Relaxed structures from a DFT study of interstitial H in amorphous In2O3

They can include metastable forms and reference structures, such as a clean host or a free molecule. Learned potentials proposed many of the starting structures, and made any amorphous part.

A periodic cell (72 In and 108 O atoms), relaxed in r2SCAN:
180
Lattice="13.4333 0 0 0 13.4333 0 0 0 13.4333" pbc="T T T"
In 13.098 8.098 0.04
In 9.755 10.061 0.129
In 2.045 10.803 0.141
O 11.996 0.357 0.176
In 9.925 6.69 0.215
In 7.584 1.12 0.27
O 6.768 2.983 0.392
O 1.095 4.018 0.402
O 5.507 7.478 0.467
O 3.96 4.71 0.789
In 12.578 4.808 0.829
In 12.63 11.809 0.924
O 2.974 12.488 0.888
O 11.169 8.441 1.058
O 0.502 9.695 1.126
O 6 13.424 1.325
In 2.763 2.95 1.416
In 7.935 4.396 1.354
O 1.131 1.468 1.484
In 7.264 8.335 1.463
O 3.417 9.702 1.534
O 6.08 10.149 1.5
In 10.588 1.141 1.622
O 12.066 2.869 1.657
O 8.413 6.559 1.787
In 7.487 11.792 1.76
O 0.127 6.569 1.929
O 10.932 5.451 1.977
O 8.678 9.928 1.965
O 8.641 0.248 2.122
In 4.903 6.203 2.102
In 1.936 8.309 2.071
O 10.985 11.722 2.303
O 9.217 2.976 2.404
O 0.318 12.259 2.625
In 2.103 13.28 2.618
O 6.391 4.885 2.726
O 3.585 1.512 2.763
In 11.609 7.246 2.771
O 3.018 6.68 2.858
In 4.691 10.506 3.075
In 13.407 2.215 3.21
O 1.784 3.605 3.216
In 5.297 0.442 3.338
O 6.322 7.664 3.374
In 10.187 10.076 3.419
O 11.569 0.977 3.527
In 1.245 5.618 3.487
In 10.701 3.913 3.565
O 6.349 11.935 3.595
O 6.506 2.132 3.7
O 3.603 12.204 3.782
In 8.444 1.491 3.864
O 10.011 7.992 3.935
In 8.175 6.751 4.04
O 1.383 8.832 4.019
In 12.195 12.448 4.029
O 12.656 3.881 4.324
O 1.225 0.97 4.443
O 11.958 10.441 4.522
In 2.984 2.387 4.641
In 6.072 3.971 4.613
O 12.548 6.994 4.559
O 9.596 5.295 4.738
O 4.676 9.467 4.878
O 4.091 4.141 5.047
O 9.067 10.796 4.965
O 9.699 2.622 5.163
In 13.027 8.916 5.251
O 4.521 0.948 5.367
In 7.314 11.749 5.431
O 7.935 0.295 5.517
O 1.424 5.639 5.476
O 6.867 5.718 5.525
In 2.744 8.866 5.545
In 5.88 7.845 5.616
In 10.843 6.68 5.835
O 8.013 8.038 5.931
In 3.642 12.353 5.923
O 12.252 13.105 6.134
In 0.16 4.155 6.304
In 0.563 0.799 6.515
In 10.827 1.526 6.521
O 1.958 2.851 6.453
In 3.179 5.287 6.523
O 3.858 7.326 6.519
O 2.481 10.702 6.522
O 6.771 3.105 6.558
In 8.579 4.191 6.553
In 6.321 0.983 6.678
O 11.271 8.55 6.702
In 9.335 9.598 6.672
O 5.572 12.177 6.702
O 0.88 8.554 6.806
O 12.68 2.392 7.036
O 12.271 5.594 7.017
O 2.385 0.034 7.156
O 7.787 10.974 7.334
O 9.545 5.908 7.379
O 6.061 8.222 7.841
In 3.004 1.812 7.942
O 9.918 3.091 7.889
O 1.583 5.325 8.014
In 0.358 6.953 8.044
O 10.334 0.259 8.108
In 7.807 7.006 8.072
O 10.437 10.916 8.102
O 5.013 1.727 8.187
In 1.534 10.125 8.303
In 12.017 12.298 8.325
O 4.212 4.976 8.357
In 6.029 10.693 8.388
O 7.539 0.681 8.55
In 5.8 3.703 8.606
In 10.978 4.861 8.568
O 9.139 8.53 8.606
O 7.447 4.906 8.662
In 4.153 7.871 8.681
O 0.161 0.378 8.756
In 8.862 12.131 8.797
In 11.233 8.894 8.888
O 12.924 10.326 8.911
O 4.212 9.966 9.017
O 2.001 8.172 9.104
In 9.302 1.647 9.422
O 12.206 7.034 9.378
O 2.071 2.765 9.483
O 12.765 4.169 9.483
In 13.017 2.176 9.672
In 2.581 4.931 9.783
O 5.579 12.298 9.802
O 1.898 11.408 9.866
In 6.037 0.898 10.035
O 7.721 10.681 9.991
O 7.613 7.042 10.33
O 12.154 12.468 10.525
O 5.224 2.741 10.564
O 10.31 5.075 10.56
O 3.958 7.013 10.627
In 3.827 11.374 10.624
O 11.122 1.749 10.651
In 8.518 8.881 10.733
O 9.007 13.129 10.665
O 8.409 2.918 10.81
In 8.14 5.011 10.769
In 0.913 12.948 10.795
O 10.606 9.363 10.888
In 12.497 5.594 11.012
O 1.208 5.989 11.122
In 2.042 8.08 11.229
In 12.42 10.5 11.2
O 3.166 0.008 11.264
In 2.857 2.088 11.31
O 0.713 1.531 11.488
O 3.256 4.194 11.618
In 5.84 7.129 11.647
O 0.105 8.835 11.606
In 7.017 11.811 11.592
O 6.261 9.135 11.736
O 6.385 5.199 11.939
In 10.709 13.324 11.878
In 10.198 3.24 11.987
O 3.089 9.77 12.037
O 6.419 0.426 12.069
O 5.053 11.518 12.433
O 12.198 3.709 12.452
In 5.218 3.638 12.584
O 0.493 11.751 12.551
O 11.98 6.408 12.875
O 8.728 8.324 12.935
O 11.225 11.258 12.854
O 9.125 4.836 13.034
In 2.32 5.474 12.999
O 9.602 1.458 13.149
O 3.835 2.017 13.209
O 8.293 11.656 13.235
In 4.483 13.405 13.209
In 13.289 2.038 13.339
In 4.874 9.561 13.276
O 1.891 7.461 13.4
